Relaxed structures: Fm-3m CaS(100) on I-4 ZnAl2Se4(100)

4 cells of CaS(100) on 1 of ZnAl2Se4(100), with [001] along [010]; the film is strained by −2.5% and −4.5% in the plane and +1.3% along its normal. The learned potential PET-MAD placed the film on the substrate, for up to three pairs of terminations. DFT then relaxed up to 6 Å on each side of the interface, with the rest of the substrate held and the rest of the film rigid, and the same atoms of each slab alone.

The interface (14 Al, 28 Ca, 28 S, 28 Se and 7 Zn atoms), relaxed in r2SCAN+rVV10:
105
Lattice="5.5429 0 0 0 10.8518 0 0 0 53.76" pbc="T T F"
Se 1.463 1.282 6.947
Se 4.113 4.137 7.058
Al 2.74 2.65 8.29
Zn 0.349 0.457 8.779
Al 5.171 4.981 8.879
Se 4.135 6.881 9.835
Se 1.454 9.416 9.889
Se 4.095 1.47 9.986
Se 1.417 3.954 9.953
Zn 2.758 5.45 11.336
Al 0.011 8.152 11.317
Al 2.786 10.835 11.304
Se 1.373 1.414 12.634
Se 4.231 3.991 12.686
Se 4.083 9.417 12.721
Se 1.403 6.86 12.777
Zn 0 0 14.089
Al 2.771 2.713 14.089
Al 0 5.426 14.089
Se 4.14 6.86 15.401
Se 4.175 1.435 15.549
Se 1.312 3.991 15.492
Se 1.46 9.417 15.457
Al 2.771 0 16.861
Zn 2.771 5.426 16.861
Al 0 8.139 16.861
Se 1.368 1.435 18.172
Se 4.231 3.991 18.229
Se 1.403 6.86 18.32
Se 4.083 9.417 18.264
Zn 0 0 19.632
Al 2.771 2.713 19.632
Al 0 5.426 19.632
Se 4.143 6.889 20.919
Se 1.315 4.011 21.043
Se 1.453 9.401 20.982
Se 4.175 1.415 21.088
Zn 2.779 5.494 22.367
Al 5.532 8.154 22.401
Al 2.762 10.819 22.394
Se 1.453 1.471 23.692
Se 4.118 3.983 23.739
Se 4.079 9.402 23.833
Se 1.405 6.903 23.901
Al 0.351 5 24.83
Zn 5.229 0.434 24.908
Al 2.804 2.657 25.372
Se 1.395 4.08 26.635
Se 4.076 1.276 26.726
Ca 5.356 2.598 29.541
S 5.334 5.33 29.523
S 2.598 8.034 29.469
S 2.58 2.614 29.596
Ca 2.573 5.326 29.603
Ca 5.369 8.032 29.642
Ca 2.628 10.748 29.587
S 5.41 10.725 29.577
Ca 2.591 2.607 32.42
S 5.362 2.609 32.418
S 2.586 5.328 32.426
Ca 5.357 5.312 32.408
Ca 2.596 8.037 32.402
S 5.368 8.029 32.435
S 2.608 10.742 32.427
Ca 5.379 10.752 32.417
S 2.595 2.608 35.29
Ca 5.367 2.608 35.29
Ca 2.595 5.321 35.29
S 5.367 5.321 35.29
S 2.595 8.034 35.29
Ca 5.367 8.034 35.29
Ca 2.595 10.747 35.29
S 5.367 10.747 35.29
Ca 2.595 2.608 38.169
S 5.367 2.608 38.169
S 2.595 5.321 38.169
Ca 5.367 5.321 38.169
Ca 2.595 8.034 38.169
S 5.367 8.034 38.169
S 2.595 10.747 38.169
Ca 5.367 10.747 38.169
S 2.595 2.608 41.048
Ca 5.367 2.608 41.048
Ca 2.595 5.321 41.048
S 5.367 5.321 41.048
S 2.595 8.034 41.048
Ca 5.367 8.034 41.048
Ca 2.595 10.747 41.048
S 5.367 10.747 41.048
Ca 2.601 2.609 43.934
S 5.371 2.61 43.901
S 2.599 5.323 43.901
Ca 5.372 5.322 43.934
Ca 2.601 8.035 43.934
S 5.371 8.036 43.901
S 2.599 10.749 43.901
Ca 5.372 10.748 43.934
Ca 5.371 2.608 46.732
Ca 2.6 5.321 46.732
Ca 5.371 8.034 46.732
Ca 2.6 10.747 46.732
S 2.6 2.609 46.82
S 5.371 5.322 46.82
S 2.6 8.035 46.82
S 5.371 10.748 46.82

The strained slab of Fm-3m CaS(100) alone (28 Ca and 28 S atoms), relaxed in r2SCAN+rVV10:
56
Lattice="5.5429 0 0 0 10.8518 0 0 0 30.72" pbc="T T F"
S 2.599 2.612 6.709
S 5.371 5.325 6.708
S 2.599 8.038 6.709
S 5.37 10.751 6.708
Ca 5.371 2.612 6.806
Ca 2.599 5.325 6.805
Ca 5.371 8.038 6.806
Ca 2.599 10.751 6.806
Ca 2.598 2.612 9.598
S 5.37 2.613 9.62
S 2.598 5.325 9.619
Ca 5.37 5.326 9.597
Ca 2.598 8.038 9.597
S 5.37 8.039 9.62
S 2.598 10.751 9.62
Ca 5.37 10.751 9.597
S 2.597 2.613 12.48
Ca 5.369 2.613 12.48
Ca 2.597 5.326 12.48
S 5.369 5.326 12.48
S 2.597 8.039 12.48
Ca 5.369 8.039 12.48
Ca 2.597 10.752 12.48
S 5.369 10.752 12.48
Ca 2.597 2.613 15.359
S 5.369 2.613 15.359
S 2.597 5.326 15.359
Ca 5.369 5.326 15.359
Ca 2.597 8.039 15.359
S 5.369 8.039 15.359
S 2.597 10.752 15.359
Ca 5.369 10.752 15.359
S 2.597 2.613 18.238
Ca 5.369 2.613 18.238
Ca 2.597 5.326 18.238
S 5.369 5.326 18.238
S 2.597 8.039 18.238
Ca 5.369 8.039 18.238
Ca 2.597 10.752 18.238
S 5.369 10.752 18.238
Ca 2.603 2.614 21.123
S 5.373 2.615 21.091
S 2.601 5.328 21.091
Ca 5.374 5.327 21.123
Ca 2.603 8.04 21.123
S 5.373 8.041 21.091
S 2.601 10.754 21.091
Ca 5.374 10.753 21.123
Ca 5.373 2.613 23.922
Ca 2.602 5.326 23.922
Ca 5.373 8.039 23.922
Ca 2.602 10.752 23.922
S 2.602 2.614 24.01
S 5.373 5.327 24.01
S 2.602 8.04 24.01
S 5.373 10.753 24.01
